Relaxed structures: R-3m CdCl2(0001) on Fd-3m Si(100)

6 cells of CdCl2(0001) on 5 of Si(100), with [1-210] along [011]; the film is strained by +0.0% and −3.8% in the plane and +2.1% along its normal. The learned potential PET-MAD placed the film on the substrate, for up to three pairs of terminations. DFT then relaxed up to 6 Å on each side of the interface, with the rest of the substrate held and the rest of the film rigid, and the same atoms of each slab alone.

The interface (24 Cd, 48 Cl, 10 H and 85 Si atoms), relaxed in r2SCAN+rVV10:
167
Lattice="3.8403 0 0 0 19.2015 0 0 0 60.48" pbc="T T F"
H 1.923 1.659 6.889
H 1.923 5.5 6.889
H 1.923 9.34 6.889
H 1.923 13.18 6.889
H 1.923 17.021 6.889
H 1.915 3.691 8.039
H 1.915 7.531 8.039
H 1.915 11.371 8.039
H 1.915 15.211 8.039
H 1.915 19.052 8.039
Si 1.92 2.223 8.262
Si 1.92 6.063 8.262
Si 1.92 9.904 8.262
Si 1.92 13.744 8.262
Si 1.92 17.584 8.262
Si 3.839 1.895 9.554
Si 3.839 5.736 9.554
Si 3.839 9.576 9.554
Si 3.839 13.416 9.554
Si 3.839 17.257 9.554
Si 0 3.818 10.91
Si 0 7.658 10.91
Si 0 11.498 10.91
Si 0 15.339 10.91
Si 0 19.179 10.91
Si 1.92 0.002 12.266
Si 1.92 3.842 12.266
Si 1.92 7.683 12.266
Si 1.92 11.523 12.266
Si 1.92 15.363 12.266
Si 1.92 1.92 13.621
Si 1.92 5.76 13.621
Si 1.92 9.601 13.621
Si 1.92 13.441 13.621
Si 1.92 17.281 13.621
Si 0 1.92 14.978
Si 0 5.76 14.978
Si 0 9.601 14.978
Si 0 13.441 14.978
Si 0 17.281 14.978
Si 0 0 16.336
Si 0 3.84 16.336
Si 0 7.681 16.336
Si 0 11.521 16.336
Si 0 15.361 16.336
Si 1.92 0 17.694
Si 1.92 3.84 17.694
Si 1.92 7.681 17.694
Si 1.92 11.521 17.694
Si 1.92 15.361 17.694
Si 1.92 1.92 19.052
Si 1.92 5.76 19.052
Si 1.92 9.601 19.052
Si 1.92 13.441 19.052
Si 1.92 17.281 19.052
Si 0 1.92 20.409
Si 0 5.76 20.409
Si 0 9.601 20.409
Si 0 13.441 20.409
Si 0 17.281 20.409
Si 0 0 21.767
Si 0 3.84 21.767
Si 0 7.681 21.767
Si 0 11.521 21.767
Si 0 15.361 21.767
Si 1.92 0 23.125
Si 1.92 3.84 23.125
Si 1.92 7.681 23.125
Si 1.92 11.521 23.125
Si 1.92 15.361 23.125
Si 1.92 1.92 24.483
Si 1.92 5.76 24.483
Si 1.92 9.601 24.483
Si 1.92 13.441 24.483
Si 1.92 17.281 24.483
Si 0.002 5.765 25.844
Si 3.838 9.602 25.847
Si 0.002 13.436 25.845
Si 3.84 1.915 25.854
Si 3.84 17.282 25.855
Si 0.003 3.847 27.202
Si 3.831 7.682 27.209
Si 3.832 11.52 27.211
Si 0.003 15.352 27.206
Si 3.828 19.199 27.23
Si 1.891 -0.002 28.619
Si 1.928 3.847 28.581
Si 1.907 7.682 28.593
Si 1.909 11.517 28.596
Si 1.928 15.352 28.587
Si 2.486 1.929 29.822
Si 1.324 5.756 29.82
Si 2.505 9.598 29.832
Si 1.325 13.443 29.825
Si 2.488 17.273 29.826
Cl 2.837 0.055 32.906
Cl 0.932 3.287 32.857
Cl 2.84 6.516 32.883
Cl 0.947 9.678 32.939
Cl 2.84 12.843 32.916
Cl 0.93 16.062 32.888
Cd 2.848 2.228 34.33
Cd 0.926 5.431 34.328
Cd 2.856 8.63 34.412
Cd 0.928 11.824 34.412
Cd 2.846 15.02 34.354
Cd 0.921 18.215 34.382
Cl 0.925 1.189 35.819
Cl 2.849 4.378 35.801
Cl 0.924 13.989 35.846
Cl 2.844 17.163 35.846
Cl 0.929 7.555 35.854
Cl 2.853 10.777 35.884
Cl 2.846 2.168 38.815
Cl 0.926 5.369 38.815
Cl 2.846 8.569 38.815
Cl 0.926 11.769 38.815
Cl 2.846 14.97 38.815
Cl 0.926 18.17 38.815
Cd 0.925 1.119 40.293
Cd 2.845 4.319 40.293
Cd 0.925 7.52 40.293
Cd 2.845 10.72 40.293
Cd 0.925 13.92 40.293
Cd 2.845 17.12 40.293
Cl 2.846 0.07 41.77
Cl 0.926 3.27 41.77
Cl 2.846 6.47 41.77
Cl 0.926 9.67 41.77
Cl 2.846 12.87 41.77
Cl 0.926 16.071 41.77
Cl 0.926 1.102 44.728
Cl 2.846 4.302 44.728
Cl 0.926 7.502 44.728
Cl 2.846 10.703 44.728
Cl 0.926 13.903 44.728
Cl 2.846 17.103 44.728
Cd 2.845 0.052 46.206
Cd 0.925 3.253 46.206
Cd 2.845 6.453 46.206
Cd 0.925 9.653 46.206
Cd 2.845 12.854 46.206
Cd 0.925 16.054 46.206
Cl 2.846 2.203 47.683
Cl 0.926 5.403 47.683
Cl 2.846 8.604 47.683
Cl 0.926 11.804 47.683
Cl 2.846 15.004 47.683
Cl 0.926 18.204 47.683
Cl 2.843 -0.002 50.648
Cl 0.923 3.199 50.648
Cl 2.843 6.399 50.648
Cl 0.923 9.599 50.648
Cl 2.843 12.8 50.648
Cl 0.923 16 50.648
Cd 2.841 2.147 52.121
Cd 0.921 5.348 52.121
Cd 2.841 8.548 52.121
Cd 0.921 11.748 52.121
Cd 2.841 14.948 52.121
Cd 0.921 18.148 52.121
Cl 0.92 1.094 53.601
Cl 2.841 4.294 53.601
Cl 0.92 7.494 53.601
Cl 2.841 10.694 53.601
Cl 0.92 13.895 53.601
Cl 2.841 17.095 53.601

The strained slab of R-3m CdCl2(0001) alone (24 Cd and 48 Cl atoms), relaxed in r2SCAN+rVV10:
72
Lattice="3.8403 0 0 0 19.2015 0 0 0 34.56" pbc="T T F"
Cl 2.842 0.089 6.915
Cl 0.923 3.289 6.915
Cl 2.84 6.489 6.916
Cl 0.92 9.691 6.917
Cl 2.843 12.89 6.918
Cl 0.92 16.091 6.916
Cd 2.844 2.236 8.397
Cd 0.921 5.436 8.396
Cd 2.841 8.638 8.398
Cd 0.923 11.838 8.399
Cd 2.842 15.039 8.397
Cd 0.923 18.238 8.398
Cl 0.923 1.187 9.872
Cl 2.84 4.384 9.871
Cl 0.92 7.584 9.871
Cl 2.842 10.785 9.872
Cl 0.921 13.986 9.871
Cl 2.843 17.189 9.871
Cl 2.844 2.182 12.859
Cl 0.923 5.382 12.859
Cl 2.844 8.583 12.859
Cl 0.923 11.783 12.859
Cl 2.844 14.983 12.859
Cl 0.923 18.183 12.859
Cd 0.922 1.133 14.336
Cd 2.843 4.333 14.336
Cd 0.922 7.533 14.336
Cd 2.843 10.734 14.336
Cd 0.922 13.934 14.336
Cd 2.843 17.134 14.336
Cl 2.843 0.083 15.813
Cl 0.923 3.283 15.813
Cl 2.843 6.484 15.813
Cl 0.923 9.684 15.813
Cl 2.843 12.884 15.813
Cl 0.923 16.084 15.813
Cl 0.923 1.115 18.772
Cl 2.844 4.316 18.772
Cl 0.923 7.516 18.772
Cl 2.844 10.716 18.772
Cl 0.923 13.916 18.772
Cl 2.844 17.117 18.772
Cd 2.843 0.066 20.249
Cd 0.922 3.266 20.249
Cd 2.843 6.467 20.249
Cd 0.922 9.667 20.249
Cd 2.843 12.867 20.249
Cd 0.922 16.067 20.249
Cl 2.843 2.217 21.726
Cl 0.923 5.417 21.726
Cl 2.843 8.617 21.726
Cl 0.923 11.817 21.726
Cl 2.843 15.018 21.726
Cl 0.923 18.218 21.726
Cl 2.84 0.012 24.692
Cl 0.92 3.212 24.692
Cl 2.84 6.413 24.692
Cl 0.92 9.613 24.692
Cl 2.84 12.813 24.692
Cl 0.92 16.013 24.692
Cd 2.838 2.161 26.165
Cd 0.918 5.361 26.165
Cd 2.838 8.561 26.165
Cd 0.918 11.762 26.165
Cd 2.838 14.962 26.165
Cd 0.918 18.162 26.165
Cl 0.918 1.107 27.645
Cl 2.838 4.308 27.645
Cl 0.918 7.508 27.645
Cl 2.838 10.708 27.645
Cl 0.918 13.908 27.645
Cl 2.838 17.108 27.645
